Relaxed structures from a DFT study of the (21-31) twin boundary in AlB2-type TiB2

They can include metastable forms and reference structures, such as a clean host or a free molecule. Learned potentials proposed many of the starting structures, and made any amorphous part.

One form of the boundary (52 B and 26 Ti atoms), relaxed in r2SCAN:
78
Lattice="4.4195 0 0 0.7561 6.104 0 0 0 25.1265" pbc="T T T"
B 0.519 0.309 0.147
B 3.622 3.677 0.789
Ti 3.485 6.039 0.934
B 2.589 2.306 1.096
B 1.266 5.663 1.722
Ti 0.375 1.931 1.883
B 4.65 4.296 2.064
B 2.601 1.555 2.676
Ti 2.446 3.923 2.846
B 1.56 0.169 2.948
B 4.635 3.559 3.678
Ti 4.498 5.927 3.803
B 3.612 2.183 4.014
B 2.297 5.546 4.501
Ti 1.398 1.787 4.553
B 1.258 4.205 4.914
B 2.438 0.12 5.801
B 3.518 1.477 5.801
Ti 3.47 3.834 5.801
B 1.258 4.205 6.687
Ti 1.398 1.787 7.049
B 2.297 5.546 7.1
B 3.612 2.183 7.588
Ti 4.498 5.927 7.799
B 4.635 3.559 7.924
B 1.56 0.169 8.654
Ti 2.446 3.923 8.756
B 2.601 1.555 8.926
B 4.65 4.296 9.537
Ti 0.375 1.931 9.719
B 1.266 5.663 9.88
B 2.589 2.306 10.506
Ti 3.485 6.039 10.668
B 3.622 3.677 10.813
B 0.519 0.309 11.455
Ti 1.411 4.048 11.612
B 1.553 1.683 11.769
B 3.623 4.421 12.396
Ti 3.765 2.056 12.553
B 4.657 5.795 12.71
B 1.553 2.427 13.352
Ti 1.691 0.065 13.497
B 2.587 3.798 13.66
B 3.91 0.441 14.286
Ti 4.801 4.173 14.446
B 0.526 1.808 14.628
B 2.575 4.549 15.24
Ti 2.73 2.181 15.409
B 3.616 5.935 15.511
B 0.541 2.545 16.241
Ti 0.677 0.177 16.366
B 1.563 3.921 16.577
B 2.878 0.558 17.065
Ti 3.777 4.317 17.116
B 3.917 1.899 17.478
Ti 1.705 2.27 18.364
B 1.658 4.627 18.364
B 2.737 5.984 18.364
B 3.917 1.899 19.251
Ti 3.777 4.317 19.612
B 2.878 0.558 19.664
B 1.563 3.921 20.152
Ti 0.677 0.177 20.362
B 0.541 2.545 20.487
B 3.616 5.935 21.217
Ti 2.73 2.181 21.319
B 2.575 4.549 21.489
B 0.526 1.808 22.101
Ti 4.801 4.173 22.282
B 3.91 0.441 22.443
B 2.587 3.798 23.069
Ti 1.691 0.065 23.231
B 1.553 2.427 23.377
B 4.657 5.795 24.018
Ti 3.765 2.056 24.175
B 3.623 4.421 24.332
B 1.553 1.683 24.959
Ti 1.411 4.048 25.117

The cleaved cell (52 B and 26 Ti atoms, net moment 0.6 μB), relaxed in r2SCAN with forces of up to 0.12 eV/Å left:
78
Lattice="4.4195 0 0 0.7561 6.104 0 0 0 38.1265" pbc="T T F"
B 2.661 0.151 7.118
Ti 3.489 3.778 7.198
B 3.571 1.466 7.272
B 1.313 4.111 7.904
Ti 1.396 1.827 8.048
B 2.306 5.52 8.12
B 3.622 2.192 8.84
Ti 4.542 5.911 8.994
B 4.671 3.553 9.153
B 1.548 0.188 9.763
Ti 2.457 3.938 9.947
B 2.576 1.563 10.095
B 4.661 4.295 10.74
Ti 0.369 1.928 10.893
B 1.272 5.673 11.034
B 2.582 2.304 11.682
Ti 3.479 6.044 11.842
B 3.62 3.676 11.994
B 0.512 0.315 12.622
Ti 1.408 4.049 12.784
B 1.547 1.686 12.943
B 3.618 4.423 13.574
Ti 3.759 2.055 13.733
B 4.652 5.796 13.88
B 1.548 2.428 14.527
Ti 1.686 0.067 14.669
B 2.581 3.799 14.834
B 3.903 0.442 15.459
Ti 4.795 4.174 15.621
B 0.521 1.809 15.802
B 2.568 4.55 16.414
Ti 2.725 2.182 16.583
B 3.61 5.936 16.685
B 0.534 2.546 17.416
Ti 0.67 0.177 17.537
B 1.557 3.922 17.75
B 2.871 0.561 18.238
Ti 3.77 4.318 18.292
B 3.911 1.899 18.651
Ti 1.701 2.272 19.535
B 1.65 4.631 19.538
B 2.729 5.987 19.537
B 3.91 1.903 20.424
B 2.869 0.563 20.836
Ti 3.769 4.32 20.785
B 1.555 3.925 21.325
Ti 0.669 0.181 21.536
B 0.533 2.549 21.661
B 3.608 5.939 22.389
Ti 2.723 2.185 22.493
B 2.566 4.555 22.661
B 0.519 1.812 23.274
Ti 4.795 4.179 23.453
B 3.902 0.444 23.614
B 2.579 3.804 24.243
Ti 1.685 0.069 24.406
B 1.547 2.432 24.548
B 4.65 5.801 25.192
Ti 3.759 2.061 25.347
B 3.615 4.43 25.506
B 1.547 1.688 26.132
Ti 1.405 4.055 26.278
B 0.509 0.315 26.449
B 3.62 3.684 27.094
Ti 3.472 6.044 27.241
B 2.587 2.308 27.388
B 1.26 5.678 28.033
Ti 0.385 1.949 28.179
B 4.652 4.302 28.365
B 2.598 1.565 28.976
Ti 2.471 3.923 29.134
B 1.55 0.203 29.289
B 4.65 3.533 30.009
Ti 4.499 5.943 30.083
B 3.66 2.123 30.225
Ti 1.416 1.792 30.929
B 2.253 5.583 30.856
B 1.343 4.269 31.008

The cleaved cell (52 B and 26 Ti atoms, net moment 0.6 μB), relaxed in r2SCAN with forces of up to 0.12 eV/Å left:
78
Lattice="4.4195 0 0 0.7561 6.104 0 0 0 38.1265" pbc="T T F"
Ti 1.411 1.685 7.089
B 2.34 5.66 7.195
B 3.662 2.109 7.801
Ti 4.516 5.885 7.926
B 4.662 3.444 8.123
B 1.553 0.157 8.772
Ti 2.446 3.897 8.83
B 2.603 1.528 9.059
B 4.655 4.265 9.656
Ti 0.384 1.896 9.864
B 1.26 5.635 10.004
B 2.582 2.29 10.634
Ti 3.478 6.008 10.789
B 3.618 3.655 10.942
B 0.511 0.286 11.582
Ti 1.404 4.029 11.75
B 1.548 1.662 11.9
B 3.617 4.401 12.527
Ti 3.758 2.038 12.69
B 4.651 5.774 12.843
B 1.547 2.409 13.483
Ti 1.685 0.044 13.631
B 2.579 3.78 13.792
B 3.903 0.422 14.417
Ti 4.794 4.154 14.582
B 0.52 1.79 14.761
B 2.567 4.533 15.371
Ti 2.725 2.163 15.541
B 3.611 5.918 15.645
B 0.536 2.529 16.373
Ti 0.674 0.16 16.5
B 1.559 3.906 16.71
B 2.874 0.544 17.196
Ti 3.772 4.301 17.249
B 3.914 1.884 17.61
Ti 1.704 2.258 18.497
B 1.654 4.617 18.498
B 2.735 5.973 18.496
B 3.916 1.89 19.382
Ti 3.777 4.309 19.742
B 2.876 0.551 19.795
B 1.563 3.912 20.283
Ti 0.678 0.169 20.496
B 0.54 2.537 20.619
B 3.617 5.928 21.348
Ti 2.731 2.174 21.451
B 2.574 4.543 21.619
B 0.528 1.802 22.233
Ti 4.804 4.167 22.408
B 3.911 0.435 22.574
B 2.59 3.794 23.199
Ti 1.693 0.061 23.364
B 1.556 2.423 23.508
B 4.662 5.792 24.151
Ti 3.767 2.052 24.3
B 3.625 4.418 24.46
B 1.555 1.682 25.095
Ti 1.419 4.041 25.247
B 0.523 0.307 25.405
B 3.63 3.668 26.038
Ti 3.488 6.04 26.205
B 2.591 2.303 26.356
B 1.289 5.661 26.975
Ti 0.385 1.931 27.152
B 4.67 4.276 27.291
B 2.583 1.568 27.948
Ti 2.454 3.926 28.121
B 1.549 0.186 28.251
B 4.67 3.544 28.902
Ti 4.527 5.919 28.925
B 3.644 2.165 29.222
B 2.28 5.545 29.936
Ti 1.445 1.737 30.028
B 1.267 4.18 30.208
B 3.677 1.364 30.799
Ti 3.587 3.835 30.886
B 2.737 0.004 31.038
B 5.123 5.718 31.008
